Relaxed structures from a DFT study of these cases:
- solid Hf(BH4)4; molecular crystal, 1 formula unit per primitive cell, hypothetical packing copied from the Zr analogue
- gaseous Hf(BH4)4; 1 formula unit per primitive cell, hypothetical packing copied from the Zr analogue

They can include metastable forms, forms that only their symmetry keeps from distorting, and reference structures, such as a clean host or a free molecule. Many lattices were held, and may come from another functional.

The crystal (Hf(BH4)4), relaxed in rev-vdW-DF2 with the lattice free:
{"group": "P-43m", "cell": {"a": 5.772}, "sites": [["B", "4e", 0.2286, 0.2286, 0.7714], ["H", "4e", 0.348, 0.348, 0.652], ["H", "12i", 0.0162, 0.26, 0.74], ["Hf", "1a", 0, 0, 0]]}

A free molecule (4 B, 16 H and 1 Hf atoms), relaxed in rev-vdW-DF2:
21
pbc="F F F"
H -1.54 -2.259 -2.15
H 1.923 2.234 -1.848
H -2.427 1.751 1.774
H 2.044 -1.725 2.224
H -1.07 -1.82 -0.209
H 0.207 -1.321 -1.647
H -1.507 -0.337 -1.455
H 1.092 1.819 -0.026
H 0.111 1.3 -1.673
H 1.756 0.32 -1.146
H -1.511 1.489 -0.036
H -0.439 1.292 1.625
H -1.786 -0.086 1.142
H 1.488 -1.488 0.271
H 0.121 -1.27 1.695
H 1.537 0.103 1.459
B -1.012 -1.485 -1.413
B 1.264 1.468 -1.214
B -1.595 1.15 1.166
B 1.343 -1.134 1.462
Hf 0 0 0
